Relaxed point defects in C3H4O2N3 (P-1)

Each is one defect in a periodic cell, named by the atoms that it adds and removes. Nearby atoms may have rearranged, and its site needn't be the most stable one. Unless it was free, the lattice is the bulk crystal's, which may come from another functional.

F in place of one O atom (C36FH48N36O23, charge +1), loosely relaxed in r2SCAN+rVV10:
144
Lattice="8.3349 6.257 -0.0005 -0.1128 0.4465 10.7481 10.5549 -6.2519 -0.2169" pbc="T T T"
O 16.174 0.946 0.514
O 9.907 1.142 0.511
H 5.899 -2.226 0.626
O 3.638 1.196 0.648
H 7.802 -0.574 0.657
O 9.446 -3.847 0.799
H 1.526 -0.584 0.796
H 7.965 4.014 0.753
H 16.981 -1.355 0.858
H 4.367 -1.333 0.932
H 14.033 -0.739 0.901
O 11.553 2.541 0.861
H 12.085 -2.428 0.974
O 5.238 2.653 0.976
N 8.342 -4.324 1.125
H 10.601 -1.433 1.104
N 10.445 2.063 1.175
N 4.149 2.152 1.298
C 5.286 -1.724 1.374
C 7.235 -0.163 1.491
C 7.35 4.506 1.504
C 11.47 -1.822 1.635
C 0.954 -0.181 1.632
C 13.462 -0.284 1.694
N 6.063 -0.62 1.932
O 7.695 -3.839 2.116
N 12.274 -0.702 2.124
H 8.507 1.441 2.141
N 8.117 5.616 2.061
H 5.014 -2.407 2.178
N 7.623 0.881 2.249
H 14.723 1.365 2.217
O 9.827 2.491 2.223
H 2.2 1.428 2.272
O 3.509 2.586 2.323
H 7.09 3.821 2.31
N 13.848 0.806 2.382
N 1.332 0.866 2.391
H 11.136 -2.406 2.491
C 18.278 0.136 2.923
C 5.683 0.149 3.019
C 10.931 -5.166 3.124
C 11.875 0.149 3.134
C 6.679 1.099 3.212
C 12.874 1.097 3.3
H 14.063 -2.528 3.776
O 16.206 -0.714 3.766
C 17.161 0.092 3.785
H 7.68 -2.388 3.913
O 3.616 -0.691 3.893
O 9.794 -0.657 3.946
C 4.58 0.1 3.902
C 10.747 0.148 3.977
H 9.795 3.856 3.957
N 10.971 -4.224 4.077
N 6.736 2.041 4.165
N 12.916 2.064 4.223
H 12.523 -3.167 4.362
H 6.153 -3.076 4.451
N 13.32 -2.511 4.474
H 8.272 3.18 4.502
N 6.95 -2.448 4.613
N 9.05 3.837 4.647
N 17.234 1.092 4.746
H 15.051 -0.693 4.829
C 9.904 -4.244 4.881
N 4.679 1.086 4.879
N 10.829 1.152 4.931
H 8.631 -0.636 5.043
C 5.691 2.004 4.99
C 11.849 2.066 5.033
H 2.435 -0.647 5.063
C 13.238 -1.608 5.423
H 16.443 1.139 5.413
N 14.243 -0.674 5.533
C 6.855 -1.567 5.614
H 3.904 1.116 5.578
H 10.034 1.195 5.62
N 7.844 -0.631 5.743
C 8.983 4.708 5.651
N 1.655 -0.624 5.768
N 9.801 -3.362 5.871
H 10.58 -2.71 5.999
N 5.607 2.892 5.983
N 11.78 2.963 6.014
N 12.159 -1.652 6.239
H 6.397 3.527 6.151
H 12.582 3.595 6.152
N 5.806 -1.63 6.44
H 9.046 -3.363 6.548
C 14.292 0.308 6.489
N 7.941 4.66 6.494
O 15.197 1.14 6.566
C 7.916 0.349 6.724
C 1.728 0.375 6.73
O 2.672 1.19 6.739
H 4.862 2.849 6.665
H 11.026 2.974 6.693
O 8.861 1.165 6.76
C 12.126 -0.74 7.183
C 5.838 -0.694 7.396
C 13.191 0.218 7.441
C 7.993 5.6 7.441
C 0.625 0.322 7.619
C 6.807 0.278 7.595
N 11.155 -0.501 8.046
O 15.215 -2.107 8.096
H 11.825 -3.373 8.236
H 10.277 -1.089 8.167
N 17.618 -0.44 8.216
H 13.948 2.785 8.182
O 9.043 -2.155 8.27
H 16.826 -1.056 8.407
N 4.889 -0.497 8.362
N 12.783 1.061 8.362
H 7.449 2.829 8.427
N 10.804 -5.166 8.496
H 4.026 -1.068 8.485
O 11.028 4.095 8.459
N 14.463 -1.233 8.566
N 6.416 1.039 8.681
C 11.522 0.566 8.933
C 17.997 0.613 8.972
C 13.522 2.164 8.97
C 11.56 -4.047 9.052
C 5.258 0.554 9.121
H 10.767 1.346 9.066
C 7.172 2.156 9.239
N 8.385 -1.677 9.271
N 10.359 4.635 9.408
O 7.314 -2.201 9.618
H 14.337 1.769 9.584
H 12.825 2.728 9.59
O 14.614 -0.754 9.684
H 1.914 1.817 9.735
H 8.089 1.781 9.699
O 9.248 4.182 9.733
H 10.924 -3.547 9.783
O 8.858 -0.663 9.846
H 17.437 1.011 9.818
O 2.514 -0.607 9.978
H 4.683 0.956 9.954
H 6.543 2.655 9.976
F 11.83 0.058 10.178

F in place of one O atom (C36FH48N36O23, charge -1), loosely relaxed in r2SCAN+rVV10:
144
Lattice="8.3349 6.257 -0.0005 -0.1128 0.4465 10.7481 10.5549 -6.2519 -0.2169" pbc="T T T"
O 16.258 1.017 0.614
O 3.638 1.092 0.628
H 5.879 -2.188 0.678
H 7.793 -0.556 0.739
H 1.493 -0.525 0.744
O 9.955 1.083 0.658
H 7.959 4.045 0.688
O 9.483 -3.72 0.823
H 16.968 -1.339 0.772
H 14.066 -0.704 0.784
H 12.161 -2.433 0.949
O 11.498 2.618 0.904
H 10.683 -1.438 1.042
H 4.35 -1.3 1.006
O 5.347 2.398 1.031
N 8.39 -4.208 1.17
N 10.426 2.088 1.245
N 4.189 2.023 1.281
C 5.269 -1.7 1.437
C 7.332 4.528 1.436
C 11.541 -1.818 1.596
C 13.502 -0.255 1.6
C 7.224 -0.15 1.576
C 0.917 -0.138 1.584
N 6.048 -0.604 2.007
N 8.089 5.635 2.012
O 7.72 -3.685 2.128
N 12.338 -0.691 2.068
H 14.735 1.408 2.122
H 5.005 -2.395 2.233
H 2.149 1.475 2.236
H 8.492 1.457 2.224
O 3.528 2.541 2.247
O 9.764 2.564 2.247
H 7.067 3.835 2.233
N 13.871 0.85 2.282
N 7.618 0.886 2.341
N 1.286 0.903 2.357
H 11.198 -2.377 2.464
C 18.249 0.138 2.885
C 10.883 -5.155 3.1
C 5.669 0.163 3.097
C 11.939 0.158 3.083
C 12.916 1.132 3.221
C 6.664 1.109 3.293
O 16.209 -0.779 3.702
H 14.033 -2.562 3.76
C 17.133 0.057 3.75
H 7.751 -2.392 3.895
O 3.574 -0.643 3.921
O 9.856 -0.638 3.919
C 10.819 0.159 3.937
C 4.55 0.132 3.96
H 9.765 3.849 3.98
N 10.897 -4.231 4.065
N 12.945 2.124 4.117
N 6.706 2.054 4.238
H 12.508 -3.208 4.329
H 6.223 -3.078 4.433
N 13.331 -2.618 4.489
H 8.226 3.19 4.512
N 6.997 -2.416 4.572
N 9.003 3.848 4.65
N 17.171 1.037 4.734
C 9.832 -4.29 4.875
H 15.005 -0.794 4.874
N 4.641 1.109 4.946
N 10.889 1.186 4.866
H 8.693 -0.619 5.019
C 11.901 2.109 4.951
H 2.394 -0.656 5.109
C 5.656 2.025 5.067
C 13.213 -1.666 5.428
H 16.343 1.046 5.427
N 14.206 -0.749 5.538
C 6.912 -1.555 5.587
H 3.854 1.142 5.636
H 10.104 1.232 5.559
N 7.904 -0.62 5.717
C 8.929 4.712 5.662
N 1.606 -0.63 5.797
N 9.742 -3.411 5.875
N 11.801 3.042 5.9
H 10.529 -2.759 6.008
N 5.592 2.897 6.068
H 12.644 3.605 6.08
N 12.132 -1.65 6.212
H 6.378 3.549 6.194
N 5.861 -1.612 6.408
O 15.201 1.118 6.439
C 14.223 0.311 6.456
N 7.873 4.677 6.478
H 8.994 -3.441 6.558
C 7.947 0.387 6.676
O 8.839 1.255 6.663
H 11.182 2.898 6.691
C 1.682 0.352 6.779
O 2.656 1.13 6.822
H 4.846 2.924 6.759
C 12.127 -0.654 7.111
C 13.103 0.327 7.273
C 5.89 -0.688 7.376
C 7.9 5.625 7.424
C 0.556 0.317 7.633
C 6.859 0.284 7.571
N 11.102 -0.38 7.959
N 17.487 -0.402 8.147
H 11.731 -3.346 8.237
O 15.395 -2.085 8.216
H 10.32 -1.015 8.166
N 12.635 1.226 8.239
O 8.914 -2.225 8.346
H 16.592 -0.993 8.255
N 4.93 -0.487 8.328
H 14.045 2.758 8.321
H 4.063 -1.06 8.443
H 7.464 2.858 8.432
O 11.055 4.147 8.416
N 10.71 -5.151 8.485
N 6.457 1.046 8.652
C 11.553 0.591 8.884
C 17.863 0.647 8.9
C 11.464 -4.029 9.045
C 13.529 2.083 9.003
C 5.295 0.564 9.087
C 7.222 2.151 9.223
N 14.658 -1.861 9.252
N 8.315 -1.669 9.328
H 10.799 1.238 9.325
N 10.385 4.649 9.38
H 14.283 1.505 9.551
H 8.151 1.758 9.64
H 17.282 1.057 9.725
H 1.825 1.844 9.722
H 12.93 2.659 9.71
O 9.288 4.163 9.712
H 10.831 -3.53 9.776
O 7.231 -2.126 9.75
O 8.832 -0.639 9.844
O 15.05 -0.902 9.948
H 4.715 0.962 9.917
O 2.522 -0.592 9.965
H 6.612 2.622 9.991
F 12.064 -0.143 10.065

F in place of one O atom (C36FH48N36O23, atomic moments summing to 0.8 μB), loosely relaxed in r2SCAN+rVV10:
144
Lattice="8.3349 6.257 -0.0005 -0.1128 0.4465 10.7481 10.5549 -6.2519 -0.2169" pbc="T T T"
O 3.683 1.072 0.542
O 16.272 1.06 0.533
H 12.221 -2.237 0.58
H 14.093 -0.547 0.603
H 5.893 -2.207 0.685
H 7.771 -0.538 0.716
O 9.947 1.074 0.668
H 7.982 4.133 0.75
O 9.511 -3.698 0.794
H 16.985 -1.255 0.822
N 4.137 2.17 0.798
O 5.285 2.554 0.82
H 10.679 -1.358 0.879
H 1.513 -0.471 0.888
O 11.516 2.582 0.899
H 4.34 -1.347 0.964
N 8.412 -4.182 1.116
N 10.423 2.094 1.24
C 11.6 -1.741 1.323
C 5.263 -1.708 1.42
C 13.522 -0.15 1.439
C 7.189 -0.124 1.539
C 7.342 4.607 1.494
C 0.932 -0.07 1.714
N 12.36 -0.625 1.879
N 6.013 -0.581 1.967
O 7.733 -3.669 2.073
H 11.343 -2.424 2.131
H 14.758 1.474 2.069
N 8.08 5.709 2.1
H 4.999 -2.382 2.235
N 13.893 0.903 2.192
H 8.431 1.487 2.184
O 9.754 2.601 2.205
N 7.557 0.928 2.296
H 7.069 3.901 2.279
N 1.292 0.963 2.497
H 2.217 1.581 2.507
F 3.28 2.468 2.736
C 11.962 0.144 2.958
C 5.613 0.197 3.04
C 18.206 0.204 2.967
C 12.94 1.111 3.15
C 10.854 -5.1 3.202
C 6.597 1.152 3.247
H 7.724 -2.454 3.781
O 9.894 -0.716 3.786
O 16.126 -0.673 3.775
C 10.845 0.09 3.821
C 17.077 0.132 3.818
H 13.861 -2.533 3.878
O 3.575 -0.692 3.909
C 4.514 0.127 3.929
H 9.75 3.831 3.933
N 12.968 2.054 4.099
N 10.863 -4.175 4.171
N 6.637 2.091 4.199
H 6.19 -3.118 4.336
H 12.352 -3.097 4.496
N 6.979 -2.471 4.469
H 8.216 3.166 4.476
N 13.156 -2.464 4.607
N 9.013 3.797 4.628
N 10.916 1.081 4.794
N 17.13 1.11 4.807
H 8.704 -0.706 4.918
N 4.604 1.09 4.923
C 11.916 2.008 4.922
C 9.797 -4.227 4.967
H 14.895 -0.679 4.967
C 5.59 2.033 5.028
H 2.391 -0.686 5.07
C 6.906 -1.608 5.479
H 10.128 1.097 5.486
H 16.334 1.121 5.488
C 13.103 -1.562 5.572
N 7.915 -0.687 5.61
H 3.82 1.11 5.615
C 8.931 4.669 5.632
N 14.121 -0.642 5.669
N 1.606 -0.67 5.766
N 11.827 2.887 5.92
N 9.693 -3.361 5.977
N 5.505 2.907 6.031
H 10.473 -2.713 6.136
H 12.621 3.524 6.064
H 6.29 3.553 6.174
N 5.858 -1.663 6.308
N 12.051 -1.578 6.402
N 7.877 4.621 6.452
C 7.992 0.29 6.593
C 14.205 0.361 6.63
O 8.942 1.097 6.632
O 15.163 1.161 6.642
H 11.089 2.852 6.614
H 8.947 -3.401 6.663
C 1.677 0.314 6.746
H 4.756 2.88 6.713
O 2.636 1.109 6.788
C 5.9 -0.733 7.265
C 12.109 -0.625 7.333
C 7.912 5.561 7.402
C 6.883 0.227 7.466
C 13.101 0.329 7.512
C 0.556 0.266 7.607
N 17.51 -0.474 8.139
H 11.717 -3.405 8.228
N 4.954 -0.526 8.233
O 15.337 -2.166 8.274
H 16.65 -1.047 8.263
N 11.176 -0.393 8.305
H 7.575 2.755 8.296
H 13.805 2.873 8.34
O 9.007 -2.119 8.389
H 4.076 -1.088 8.364
H 10.314 -0.959 8.439
O 11.085 4.119 8.404
N 10.715 -5.216 8.471
N 6.505 0.987 8.558
N 12.736 1.106 8.598
C 17.882 0.574 8.9
C 11.471 -4.102 9.029
C 5.344 0.51 8.996
C 11.572 0.652 9.056
C 7.284 2.092 9.111
C 13.526 2.2 9.149
N 14.641 -1.608 9.19
N 8.331 -1.618 9.35
N 10.41 4.619 9.374
O 13.522 -2.065 9.497
H 8.185 1.698 9.583
H 14.439 1.796 9.59
O 7.227 -2.096 9.67
H 17.306 0.98 9.731
H 1.842 1.764 9.672
O 9.317 4.124 9.702
H 10.856 -3.623 9.791
O 15.115 -0.59 9.762
H 4.779 0.887 9.835
H 6.667 2.622 9.833
O 8.809 -0.61 9.944
H 11.013 1.062 9.896
H 12.921 2.711 9.897
O 2.547 -0.626 9.96

F in place of one O atom (C36FH48N36O23, charge -1), loosely relaxed in HSE06:
144
Lattice="8.3349 6.257 -0.0005 -0.1128 0.4465 10.7481 10.5549 -6.2519 -0.2169" pbc="T T T"
O 16.276 1.032 0.586
O 3.654 1.13 0.593
O 9.952 1.122 0.641
H 5.881 -2.179 0.699
H 7.965 4.056 0.714
O 9.475 -3.715 0.842
H 16.983 -1.323 0.783
H 14.048 -0.704 0.795
H 7.78 -0.556 0.757
H 1.487 -0.529 0.771
O 11.481 2.629 0.939
H 12.153 -2.412 0.957
H 10.684 -1.417 1.041
H 4.362 -1.287 1.01
O 5.331 2.419 1.054
N 8.386 -4.207 1.156
N 10.409 2.105 1.247
N 4.18 2.039 1.272
C 5.273 -1.685 1.451
C 7.339 4.544 1.453
C 11.535 -1.795 1.599
C 13.487 -0.249 1.606
C 0.913 -0.139 1.606
C 7.215 -0.15 1.592
N 6.047 -0.598 2.022
N 8.092 5.641 2.032
O 7.703 -3.699 2.093
N 12.33 -0.678 2.074
H 14.719 1.405 2.108
H 4.999 -2.378 2.241
H 2.139 1.471 2.233
H 8.474 1.453 2.222
O 3.501 2.547 2.212
O 9.738 2.56 2.233
H 7.063 3.852 2.242
N 7.605 0.882 2.348
N 13.86 0.85 2.278
N 1.281 0.901 2.366
H 11.187 -2.358 2.459
C 18.25 0.145 2.897
C 10.88 -5.152 3.102
C 5.669 0.17 3.106
C 11.939 0.169 3.087
C 12.914 1.134 3.216
C 6.659 1.112 3.299
O 16.213 -0.746 3.717
H 14.008 -2.574 3.774
C 17.135 0.078 3.763
H 7.728 -2.412 3.902
O 3.578 -0.616 3.93
O 9.864 -0.613 3.93
C 10.823 0.176 3.945
C 4.551 0.15 3.97
H 9.743 3.833 3.988
N 10.897 -4.226 4.059
N 12.946 2.123 4.11
N 6.702 2.057 4.237
H 12.492 -3.208 4.349
H 6.211 -3.086 4.448
N 13.312 -2.621 4.503
H 8.211 3.188 4.523
N 6.983 -2.427 4.582
N 17.181 1.059 4.733
N 8.987 3.844 4.656
C 9.842 -4.279 4.868
H 14.991 -0.805 4.882
N 4.649 1.126 4.943
N 10.902 1.2 4.863
C 11.913 2.114 4.944
H 8.681 -0.634 5.024
H 2.38 -0.67 5.113
C 5.662 2.033 5.063
C 13.206 -1.67 5.438
H 16.36 1.061 5.422
N 14.196 -0.762 5.543
C 6.907 -1.566 5.591
H 3.868 1.156 5.629
H 10.123 1.245 5.552
N 7.897 -0.64 5.719
C 8.92 4.706 5.663
N 1.597 -0.647 5.797
N 9.762 -3.406 5.867
N 11.823 3.043 5.889
H 10.547 -2.759 5.998
N 5.607 2.904 6.058
H 12.662 3.605 6.064
N 12.135 -1.661 6.221
H 6.391 3.554 6.178
N 5.864 -1.62 6.408
O 15.205 1.088 6.439
C 14.225 0.292 6.455
N 7.873 4.676 6.476
H 9.02 -3.426 6.552
C 7.945 0.366 6.666
O 8.838 1.22 6.651
H 4.867 2.94 6.747
H 11.211 2.908 6.682
C 1.681 0.335 6.766
O 2.647 1.109 6.804
C 12.133 -0.661 7.107
C 13.108 0.313 7.273
C 5.892 -0.692 7.365
C 7.902 5.62 7.42
C 0.552 0.311 7.617
C 6.855 0.274 7.56
N 11.127 -0.394 7.968
N 17.493 -0.402 8.137
H 11.735 -3.365 8.232
O 15.413 -2.074 8.234
H 10.348 -1.021 8.18
N 12.646 1.211 8.238
H 16.604 -0.989 8.259
N 4.94 -0.485 8.317
H 14.058 2.734 8.318
O 8.936 -2.218 8.385
H 4.078 -1.057 8.445
H 7.469 2.841 8.421
N 10.709 -5.159 8.466
O 11.071 4.16 8.45
N 6.457 1.041 8.632
C 11.572 0.575 8.894
C 17.87 0.642 8.881
C 11.459 -4.05 9.03
C 13.534 2.065 8.994
C 5.304 0.563 9.065
N 14.663 -1.865 9.244
C 7.216 2.136 9.206
N 8.319 -1.674 9.343
H 10.816 1.231 9.312
N 10.389 4.646 9.395
H 14.28 1.495 9.553
H 8.137 1.746 9.633
O 7.235 -2.131 9.727
H 17.291 1.052 9.704
H 1.812 1.823 9.713
H 12.934 2.649 9.689
O 9.296 4.155 9.693
H 10.826 -3.549 9.757
O 8.813 -0.658 9.877
H 4.725 0.965 9.892
O 15.032 -0.93 9.968
O 2.507 -0.611 9.994
F 12.068 -0.141 10.046
H 6.605 2.614 9.965

F in place of one O atom (C36FH48N36O23, atomic moments summing to 0.7 μB), loosely relaxed in HSE06:
144
Lattice="8.3349 6.257 -0.0005 -0.1128 0.4465 10.7481 10.5549 -6.2519 -0.2169" pbc="T T T"
O 16.233 1.016 0.545
O 3.651 1.207 0.59
O 9.915 1.15 0.558
H 5.89 -2.184 0.688
H 7.776 -0.547 0.736
H 7.968 4.05 0.737
O 9.441 -3.747 0.837
H 16.991 -1.32 0.814
H 14.035 -0.728 0.827
H 1.502 -0.546 0.779
H 12.118 -2.405 0.929
O 11.511 2.576 0.904
H 4.368 -1.286 0.974
N 8.354 -4.244 1.146
H 10.639 -1.424 1.079
O 5.307 2.524 1.051
N 10.421 2.082 1.206
N 4.174 2.109 1.281
C 5.274 -1.683 1.429
C 7.349 4.545 1.479
C 11.51 -1.811 1.602
C 13.476 -0.275 1.64
C 0.932 -0.146 1.614
C 7.211 -0.141 1.571
N 6.046 -0.595 2.002
N 8.11 5.643 2.046
O 7.682 -3.766 2.107
N 12.308 -0.7 2.089
H 4.986 -2.37 2.218
H 14.718 1.373 2.157
H 2.17 1.461 2.235
H 8.479 1.455 2.2
O 9.789 2.517 2.225
N 13.856 0.815 2.323
N 7.605 0.892 2.326
O 3.501 2.572 2.254
H 7.077 3.859 2.275
H 11.182 -2.404 2.45
N 1.31 0.894 2.369
C 18.278 0.154 2.908
C 10.918 -5.147 3.108
C 11.917 0.147 3.099
C 5.671 0.175 3.086
C 12.899 1.103 3.249
C 6.662 1.117 3.28
H 14.041 -2.562 3.792
O 16.23 -0.706 3.756
C 17.169 0.102 3.78
H 7.69 -2.423 3.908
O 3.592 -0.629 3.93
O 9.844 -0.636 3.937
C 4.559 0.146 3.957
C 10.797 0.157 3.952
H 9.748 3.837 3.97
N 10.952 -4.214 4.062
N 6.707 2.057 4.224
N 12.934 2.084 4.155
H 12.503 -3.176 4.366
H 6.171 -3.088 4.451
N 13.303 -2.542 4.485
H 8.225 3.18 4.514
N 6.961 -2.456 4.605
N 17.237 1.091 4.741
N 9.005 3.829 4.653
C 9.902 -4.249 4.873
H 15.033 -0.757 4.871
N 4.654 1.125 4.929
N 10.873 1.174 4.882
H 8.653 -0.659 5.033
C 5.667 2.033 5.049
C 11.886 2.085 4.971
H 2.383 -0.662 5.093
C 13.232 -1.634 5.435
H 16.454 1.105 5.426
N 14.232 -0.725 5.544
C 6.877 -1.581 5.603
H 3.876 1.15 5.619
H 10.085 1.217 5.565
N 7.871 -0.657 5.726
C 8.933 4.697 5.656
N 1.604 -0.648 5.784
N 9.816 -3.374 5.867
N 11.812 2.995 5.934
H 10.6 -2.731 5.999
N 5.603 2.915 6.036
H 12.623 3.602 6.087
N 12.159 -1.649 6.241
H 6.396 3.551 6.168
N 5.834 -1.63 6.421
C 14.28 0.282 6.485
O 15.227 1.076 6.542
N 7.889 4.661 6.475
H 9.077 -3.385 6.554
H 11.094 2.976 6.644
C 1.679 0.34 6.748
C 7.935 0.333 6.686
O 8.865 1.153 6.7
H 4.883 2.923 6.748
O 2.628 1.137 6.768
C 12.136 -0.701 7.153
C 13.141 0.289 7.329
C 5.863 -0.691 7.37
C 7.92 5.6 7.423
C 0.565 0.298 7.619
C 6.83 0.275 7.563
N 11.169 -0.466 8.034
O 15.344 -2.057 8.18
H 10.329 -1.054 8.19
N 17.518 -0.434 8.152
H 14.045 2.728 8.23
H 11.768 -3.397 8.251
O 9.002 -2.17 8.331
H 16.635 -1.008 8.276
N 4.911 -0.478 8.319
N 12.767 1.098 8.32
H 7.476 2.824 8.396
N 10.725 -5.18 8.474
H 4.054 -1.052 8.455
O 11.077 4.106 8.468
N 6.432 1.047 8.632
C 11.558 0.576 8.918
C 17.897 0.61 8.9
C 11.479 -4.079 9.047
C 13.565 2.105 8.978
N 14.526 -1.792 9.116
C 5.276 0.574 9.063
H 10.798 1.334 9.108
C 7.184 2.151 9.196
N 8.351 -1.672 9.301
N 10.387 4.619 9.399
O 7.269 -2.163 9.639
H 14.344 1.63 9.579
H 12.911 2.695 9.614
H 17.322 1.013 9.73
H 1.826 1.787 9.735
H 8.085 1.769 9.672
O 9.287 4.147 9.692
H 10.844 -3.577 9.771
O 14.892 -0.886 9.874
O 8.82 -0.672 9.88
H 4.698 0.985 9.885
H 6.551 2.661 9.917
O 2.51 -0.634 9.985
F 11.904 0.045 10.139

F in place of one O atom (C36FH48N36O23, charge +1), loosely relaxed in HSE06:
144
Lattice="8.3349 6.257 -0.0005 -0.1128 0.4465 10.7481 10.5549 -6.2519 -0.2169" pbc="T T T"
O 16.203 0.938 0.488
O 9.9 1.183 0.497
O 3.641 1.28 0.597
H 5.905 -2.212 0.652
H 7.792 -0.572 0.691
O 9.431 -3.851 0.784
H 1.524 -0.578 0.816
H 7.978 4.031 0.775
H 4.38 -1.317 0.94
H 17.003 -1.331 0.864
H 14.003 -0.741 0.903
O 11.534 2.553 0.891
H 12.067 -2.414 0.987
O 5.217 2.717 0.98
N 8.338 -4.33 1.099
H 10.591 -1.424 1.125
N 10.43 2.08 1.177
N 4.136 2.211 1.271
C 5.29 -1.707 1.392
C 7.226 -0.159 1.521
C 7.364 4.529 1.52
C 0.953 -0.171 1.648
C 11.46 -1.809 1.652
C 13.437 -0.282 1.692
N 6.06 -0.612 1.955
O 7.676 -3.852 2.064
N 12.264 -0.698 2.134
H 8.493 1.442 2.144
N 8.126 5.63 2.077
H 5.005 -2.39 2.186
H 14.697 1.359 2.191
O 9.808 2.495 2.211
N 7.616 0.882 2.265
H 2.192 1.438 2.26
O 3.486 2.614 2.286
H 7.094 3.846 2.319
N 13.826 0.807 2.367
N 1.332 0.874 2.395
H 11.127 -2.398 2.501
C 18.291 0.153 2.931
C 5.682 0.165 3.031
C 10.938 -5.152 3.125
C 11.877 0.155 3.139
C 6.675 1.107 3.218
C 12.868 1.102 3.29
H 14.044 -2.539 3.783
O 16.216 -0.667 3.772
C 17.172 0.126 3.789
H 7.654 -2.404 3.915
O 3.615 -0.654 3.902
C 4.576 0.127 3.913
O 9.808 -0.634 3.967
C 10.758 0.161 3.992
H 9.773 3.837 3.96
N 10.977 -4.209 4.071
N 6.729 2.049 4.166
N 12.911 2.07 4.205
H 12.515 -3.169 4.378
H 6.134 -3.077 4.456
N 13.31 -2.515 4.485
H 8.258 3.175 4.512
N 6.934 -2.458 4.62
N 17.248 1.127 4.735
N 9.036 3.827 4.652
H 15.035 -0.69 4.819
C 9.92 -4.223 4.873
N 4.681 1.113 4.879
N 10.847 1.164 4.934
H 8.62 -0.656 5.049
C 5.694 2.02 4.988
C 11.865 2.072 5.027
H 2.416 -0.663 5.07
C 13.251 -1.631 5.441
H 16.462 1.174 5.399
N 14.242 -0.688 5.527
C 6.847 -1.581 5.618
H 3.912 1.134 5.577
H 10.057 1.206 5.617
N 7.838 -0.656 5.744
C 8.971 4.695 5.65
N 1.64 -0.643 5.768
N 9.828 -3.346 5.861
H 10.607 -2.702 5.989
N 5.614 2.905 5.979
N 11.806 2.963 6.006
H 6.406 3.533 6.141
H 12.606 3.592 6.135
N 12.188 -1.678 6.268
N 5.808 -1.634 6.442
H 9.081 -3.338 6.54
C 14.32 0.261 6.499
N 7.936 4.657 6.489
O 15.196 1.109 6.554
C 7.913 0.324 6.714
C 1.719 0.354 6.72
O 8.857 1.127 6.748
O 2.659 1.162 6.729
H 4.883 2.863 6.669
H 11.062 2.981 6.688
C 12.168 -0.797 7.231
C 5.837 -0.698 7.392
C 7.984 5.593 7.431
C 13.284 0.106 7.538
C 0.613 0.307 7.606
C 6.802 0.269 7.583
O 15.124 -2.033 8.066
N 11.197 -0.531 8.069
H 11.825 -3.397 8.234
H 10.308 -1.096 8.181
N 17.611 -0.448 8.196
H 13.961 2.742 8.186
O 9.074 -2.153 8.295
N 4.891 -0.493 8.35
H 16.816 -1.052 8.383
N 12.833 1.003 8.394
H 7.446 2.817 8.41
N 10.797 -5.176 8.475
H 4.036 -1.069 8.487
O 11.047 4.099 8.494
N 14.423 -1.164 8.576
N 6.409 1.037 8.657
C 11.572 0.541 8.943
C 17.996 0.601 8.94
C 11.55 -4.073 9.04
H 10.824 1.329 9.035
C 13.552 2.122 8.978
C 5.257 0.558 9.094
C 7.155 2.149 9.216
N 8.393 -1.695 9.272
N 10.361 4.63 9.416
O 7.325 -2.224 9.576
H 14.368 1.767 9.605
H 12.845 2.688 9.581
O 14.518 -0.803 9.722
H 1.896 1.788 9.726
H 8.062 1.78 9.691
O 9.25 4.182 9.707
H 10.917 -3.572 9.767
H 17.435 0.998 9.783
O 8.836 -0.7 9.874
H 4.681 0.97 9.917
H 6.521 2.655 9.941
O 2.498 -0.625 9.998
F 11.799 0.037 10.191
